Relaxed structures from a DFT study of these cases:
- Br in place of one Cu atom 2.5 Å below the Cu(110) surface
- Br in place of one Cu atom 3.7 Å below the Cu(110) surface

They can include metastable forms, forms that only their symmetry keeps from distorting, and reference structures, such as a clean host or a free molecule. Many lattices were held, and may come from another functional. Learned potentials proposed many of the starting structures, and made any amorphous part.

A slab (1 Br and 53 Cu atoms), relaxed in rev-vdW-DF2 with the first 18 atoms held:
54
Lattice="7.6515 0 0 -2.5505 7.2139 0 0 0 23.7" pbc="T T F"
Cu 0 0 5.5
Cu 3.401 1.202 5.5
Cu -0.85 2.405 5.5
Cu 2.551 3.607 5.5
Cu -1.7 4.809 5.5
Cu 1.7 6.012 5.5
Cu 5.526 0.601 6.775
Cu 1.275 1.803 6.775
Cu 4.676 3.006 6.775
Cu 0.425 4.208 6.775
Cu 3.826 5.41 6.775
Cu -0.425 6.613 6.775
Cu 0 0 8.05
Cu 3.401 1.202 8.05
Cu -0.85 2.405 8.05
Cu 2.551 3.607 8.05
Cu -1.7 4.809 8.05
Cu 1.7 6.012 8.05
Cu 5.525 0.602 9.325
Cu 1.276 1.804 9.325
Cu 4.676 3.006 9.322
Cu 0.427 4.207 9.321
Cu 3.824 5.409 9.333
Cu -0.426 6.612 9.326
Cu 3.401 1.202 10.609
Cu -0.851 2.406 10.607
Cu 2.548 3.606 10.614
Cu -1.697 4.81 10.613
Cu 1.698 6.009 10.613
Cu -2.549 7.211 10.616
Cu 5.535 0.595 11.876
Cu 1.269 1.797 11.878
Cu 4.673 3.008 11.871
Cu 0.422 4.206 11.881
Cu 3.834 5.414 11.887
Cu -0.429 6.613 11.885
Cu 3.386 1.194 13.137
Cu -0.833 2.394 13.143
Cu 0.029 0.012 13.237
Cu 2.53 3.605 13.18
Cu -1.69 4.816 13.177
Cu 1.693 6.003 13.165
Cu 5.545 0.601 14.418
Cu 4.683 2.985 14.394
Cu 3.832 5.433 14.383
Cu 1.284 1.809 14.47
Cu 0.405 4.216 14.496
Cu -0.433 6.594 14.475
Cu 3.43 1.183 15.587
Cu 6.787 2.411 15.584
Cu 1.715 6.022 15.649
Cu 2.563 3.576 15.682
Cu 5.901 4.801 15.683
Br 3.889 5.016 17.222

A slab (1 Br and 53 Cu atoms), relaxed in rev-vdW-DF2 with the first 18 atoms held:
54
Lattice="7.6515 0 0 -2.5505 7.2139 0 0 0 23.7" pbc="T T F"
Cu 0 0 5.5
Cu 3.401 1.202 5.5
Cu -0.85 2.405 5.5
Cu 2.551 3.607 5.5
Cu -1.7 4.809 5.5
Cu 1.7 6.012 5.5
Cu 5.526 0.601 6.775
Cu 1.275 1.803 6.775
Cu 4.676 3.006 6.775
Cu 0.425 4.208 6.775
Cu 3.826 5.41 6.775
Cu -0.425 6.613 6.775
Cu 0 0 8.05
Cu 3.401 1.202 8.05
Cu -0.85 2.405 8.05
Cu 2.551 3.607 8.05
Cu -1.7 4.809 8.05
Cu 1.7 6.012 8.05
Cu 5.526 0.602 9.324
Cu 1.276 1.804 9.325
Cu 4.675 3.006 9.323
Cu 0.428 4.21 9.323
Cu 3.825 5.41 9.325
Cu -0.426 6.611 9.334
Cu 3.404 1.201 10.611
Cu 6.8 2.407 10.609
Cu 2.551 3.609 10.607
Cu 5.949 4.809 10.614
Cu 1.702 6.016 10.619
Cu -2.55 7.213 10.616
Cu 5.532 0.599 11.882
Cu 1.272 1.8 11.875
Cu 4.678 3.007 11.883
Cu 0.417 4.21 11.874
Cu 3.833 5.419 11.883
Cu -0.429 6.614 11.893
Cu 6.793 2.386 13.148
Cu 2.564 3.613 13.137
Cu 7.639 0 13.225
Cu 3.416 1.219 13.165
Cu 5.925 4.813 13.187
Cu 1.714 6.011 13.18
Cu 1.269 1.8 14.427
Cu 0.428 4.186 14.399
Cu -0.446 6.635 14.389
Cu 5.532 0.589 14.465
Cu 4.696 3.03 14.499
Cu 3.823 5.429 14.487
Cu 3.405 1.211 15.633
Cu -0.839 2.411 15.59
Cu 2.544 3.593 15.598
Cu -1.668 4.833 15.689
Cu 1.681 5.99 15.678
Br -0.266 6.172 17.246

A slab (1 Br and 53 Cu atoms), relaxed in rev-vdW-DF2 with the first 18 atoms held:
54
Lattice="7.6515 0 0 -2.5505 7.2139 0 0 0 23.7" pbc="T T F"
Cu 0 0 5.5
Cu 3.401 1.202 5.5
Cu -0.85 2.405 5.5
Cu 2.551 3.607 5.5
Cu -1.7 4.809 5.5
Cu 1.7 6.012 5.5
Cu 5.526 0.601 6.775
Cu 1.275 1.803 6.775
Cu 4.676 3.006 6.775
Cu 0.425 4.208 6.775
Cu 3.826 5.41 6.775
Cu -0.425 6.613 6.775
Cu 0 0 8.05
Cu 3.401 1.202 8.05
Cu -0.85 2.405 8.05
Cu 2.551 3.607 8.05
Cu -1.7 4.809 8.05
Cu 1.7 6.012 8.05
Cu 5.525 0.603 9.322
Cu 1.278 1.806 9.323
Cu 4.675 3.006 9.326
Cu 0.425 4.208 9.333
Cu 3.826 5.411 9.324
Cu -0.425 6.614 9.324
Cu -0.002 0.004 10.608
Cu 3.4 1.205 10.606
Cu 6.8 2.407 10.615
Cu 2.552 3.612 10.62
Cu -1.7 4.809 10.617
Cu 1.703 6.012 10.611
Cu 5.529 0.607 11.882
Cu 1.267 1.808 11.873
Cu 4.683 3.016 11.884
Cu 0.422 4.214 11.893
Cu 3.833 5.41 11.882
Cu -0.43 6.61 11.874
Cu 3.413 1.211 13.136
Cu 5.094 7.199 13.147
Cu 6.78 2.417 13.188
Cu 2.563 3.608 13.183
Cu 5.94 4.812 13.227
Cu 1.714 6.03 13.161
Cu 1.279 1.782 14.397
Cu 0.405 4.236 14.398
Cu -0.43 6.61 14.431
Cu 5.549 0.632 14.487
Cu 4.676 3.03 14.489
Cu 3.83 5.399 14.463
Cu 0.009 0.001 15.586
Cu 3.399 1.194 15.595
Cu 1.711 6.031 15.623
Cu -0.819 2.42 15.693
Cu 2.522 3.594 15.683
Br 0.627 3.604 17.297

A slab (1 Br and 53 Cu atoms), relaxed in rev-vdW-DF2 with the first 18 atoms held:
54
Lattice="7.6515 0 0 -2.5505 7.2139 0 0 0 23.7" pbc="T T F"
Cu 0 0 5.5
Cu 3.401 1.202 5.5
Cu -0.85 2.405 5.5
Cu 2.551 3.607 5.5
Cu -1.7 4.809 5.5
Cu 1.7 6.012 5.5
Cu 5.526 0.601 6.775
Cu 1.275 1.803 6.775
Cu 4.676 3.006 6.775
Cu 0.425 4.208 6.775
Cu 3.826 5.41 6.775
Cu -0.425 6.613 6.775
Cu 0 0 8.05
Cu 3.401 1.202 8.05
Cu -0.85 2.405 8.05
Cu 2.551 3.607 8.05
Cu -1.7 4.809 8.05
Cu 1.7 6.012 8.05
Cu 5.527 0.601 9.325
Cu 1.277 1.804 9.323
Cu 4.676 3.006 9.325
Cu 0.426 4.208 9.333
Cu 3.826 5.408 9.324
Cu -0.427 6.611 9.323
Cu 3.402 1.202 10.602
Cu -0.848 2.412 10.614
Cu 2.551 3.61 10.616
Cu 5.952 4.803 10.616
Cu 1.7 6.003 10.614
Cu 5.101 7.211 10.602
Cu 5.527 0.601 11.88
Cu 1.265 1.811 11.865
Cu 4.679 3.005 11.883
Cu 0.426 4.208 11.931
Cu 3.824 5.407 11.883
Cu -0.414 6.602 11.865
Cu 3.413 1.209 13.129
Cu 5.09 7.204 13.13
Cu 6.783 2.407 13.177
Cu 2.535 3.616 13.165
Cu -1.685 4.795 13.164
Cu 1.723 6.007 13.176
Cu 1.273 1.797 14.375
Cu -0.42 6.613 14.376
Cu 5.528 0.601 14.499
Cu 4.663 3.022 14.487
Cu 3.841 5.391 14.487
Cu 0.041 0.008 15.586
Cu 3.36 1.189 15.586
Cu -0.794 2.427 15.623
Cu 2.48 3.579 15.615
Cu -1.626 4.832 15.613
Cu 1.649 5.989 15.623
Br 0.43 4.203 17.076

A slab (1 Br and 53 Cu atoms), relaxed in rev-vdW-DF2 with the first 18 atoms held:
54
Lattice="7.6515 0 0 -2.5505 7.2139 0 0 0 23.7" pbc="T T F"
Cu 0 0 5.5
Cu 3.401 1.202 5.5
Cu -0.85 2.405 5.5
Cu 2.551 3.607 5.5
Cu -1.7 4.809 5.5
Cu 1.7 6.012 5.5
Cu 5.526 0.601 6.775
Cu 1.275 1.803 6.775
Cu 4.676 3.006 6.775
Cu 0.425 4.208 6.775
Cu 3.826 5.41 6.775
Cu -0.425 6.613 6.775
Cu 0 0 8.05
Cu 3.401 1.202 8.05
Cu -0.85 2.405 8.05
Cu 2.551 3.607 8.05
Cu -1.7 4.809 8.05
Cu 1.7 6.012 8.05
Cu 5.522 0.609 9.337
Cu 1.274 1.809 9.332
Cu 4.677 3.006 9.339
Cu 0.424 4.208 9.338
Cu 3.827 5.404 9.332
Cu -0.421 6.605 9.337
Cu 0 0 10.53
Cu 3.388 1.213 10.617
Cu -0.852 2.411 10.634
Cu 2.551 3.607 10.613
Cu -1.699 4.803 10.634
Cu 1.714 6 10.617
Cu 5.423 0.619 11.886
Cu 1.341 1.881 11.898
Cu 4.668 3.002 11.942
Cu 0.434 4.212 11.942
Cu 3.761 5.333 11.898
Cu -0.321 6.594 11.886
Br -2.549 7.213 13.116
Cu 6.781 2.458 13.24
Cu -1.678 4.755 13.24
Cu 3.405 1.2 13.266
Cu 2.551 3.607 13.259
Cu 1.697 6.013 13.266
Cu 4.676 3.006 14.572
Cu 0.428 4.208 14.573
Cu 5.488 0.614 14.677
Cu 1.3 1.843 14.672
Cu 3.804 5.371 14.671
Cu -0.384 6.6 14.678
Cu 3.395 1.219 15.772
Cu -0.848 2.401 15.763
Cu 2.552 3.607 15.778
Cu -1.7 4.812 15.763
Cu 1.71 5.995 15.772
Cu 0.001 -0.001 15.913

A slab (1 Br and 53 Cu atoms), relaxed in rev-vdW-DF2 with the first 18 atoms held:
54
Lattice="7.6515 0 0 -2.5505 7.2139 0 0 0 23.7" pbc="T T F"
Cu 0 0 5.5
Cu 3.401 1.202 5.5
Cu -0.85 2.405 5.5
Cu 2.551 3.607 5.5
Cu -1.7 4.809 5.5
Cu 1.7 6.012 5.5
Cu 5.526 0.601 6.775
Cu 1.275 1.803 6.775
Cu 4.676 3.006 6.775
Cu 0.425 4.208 6.775
Cu 3.826 5.41 6.775
Cu -0.425 6.613 6.775
Cu 0 0 8.05
Cu 3.401 1.202 8.05
Cu -0.85 2.405 8.05
Cu 2.551 3.607 8.05
Cu -1.7 4.809 8.05
Cu 1.7 6.012 8.05
Cu 5.528 0.604 9.331
Cu 1.272 1.805 9.335
Cu 4.676 3.007 9.338
Cu 0.423 4.208 9.334
Cu 3.836 5.411 9.32
Cu -0.427 6.606 9.339
Cu 0.013 0.003 10.576
Cu 3.382 1.207 10.614
Cu -0.843 2.409 10.631
Cu 2.544 3.607 10.608
Cu -1.69 4.812 10.634
Cu 1.705 5.996 10.614
Cu 5.448 0.621 11.84
Cu 3.782 5.348 11.848
Cu 1.317 1.847 11.897
Cu 4.669 3.004 11.919
Cu 0.429 4.207 11.938
Cu -0.36 6.607 11.893
Cu 3.441 1.217 13.234
Cu 6.739 2.441 13.224
Cu 2.598 3.627 13.23
Cu 5.927 4.741 13.229
Cu 1.731 6.013 13.234
Br 4.861 7.14 13.412
Cu 1.297 1.88 14.467
Cu 0.419 4.199 14.489
Cu -0.357 6.568 14.473
Cu 4.674 2.997 14.666
Cu 5.401 0.63 14.821
Cu 3.766 5.324 14.801
Cu 3.222 1.15 15.784
Cu -0.755 2.406 15.769
Cu 2.456 3.558 15.78
Cu -1.62 4.866 15.765
Cu 1.597 5.954 15.787
Cu 0.752 0.266 16.22

A slab (1 Br and 53 Cu atoms), relaxed in rev-vdW-DF2 with the first 18 atoms held:
54
Lattice="7.6515 0 0 -2.5505 7.2139 0 0 0 23.7" pbc="T T F"
Cu 0 0 5.5
Cu 3.401 1.202 5.5
Cu -0.85 2.405 5.5
Cu 2.551 3.607 5.5
Cu -1.7 4.809 5.5
Cu 1.7 6.012 5.5
Cu 5.526 0.601 6.775
Cu 1.275 1.803 6.775
Cu 4.676 3.006 6.775
Cu 0.425 4.208 6.775
Cu 3.826 5.41 6.775
Cu -0.425 6.613 6.775
Cu 0 0 8.05
Cu 3.401 1.202 8.05
Cu -0.85 2.405 8.05
Cu 2.551 3.607 8.05
Cu -1.7 4.809 8.05
Cu 1.7 6.012 8.05
Cu 5.534 0.594 9.326
Cu 1.275 1.804 9.28
Cu 4.668 3.013 9.326
Cu 0.425 4.211 9.337
Cu 3.826 5.411 9.318
Cu -0.425 6.611 9.337
Cu 3.463 1.189 10.584
Cu 6.739 2.419 10.585
Cu 2.591 3.659 10.586
Cu 5.948 4.806 10.631
Cu 1.703 6.015 10.631
Cu 5.061 7.162 10.586
Cu 5.528 0.594 11.927
Cu 4.673 3.014 11.927
Cu 0.403 4.269 11.93
Cu 3.826 5.411 11.935
Cu -0.403 6.553 11.93
Br 1.275 1.803 12.125
Cu -1.701 4.812 13.23
Cu 1.701 6.01 13.23
Cu 3.511 1.183 13.281
Cu 6.691 2.425 13.281
Cu 2.614 3.685 13.277
Cu 5.038 7.136 13.277
Cu 5.539 0.589 14.585
Cu 4.663 3.019 14.585
Cu 0.423 4.208 14.576
Cu 3.826 5.411 14.593
Cu -0.423 6.613 14.576
Cu 1.275 1.804 14.825
Cu 5.948 4.806 15.729
Cu 1.703 6.016 15.729
Cu 3.441 1.195 15.759
Cu 6.761 2.413 15.759
Cu 2.573 3.634 15.759
Cu 5.078 7.187 15.76
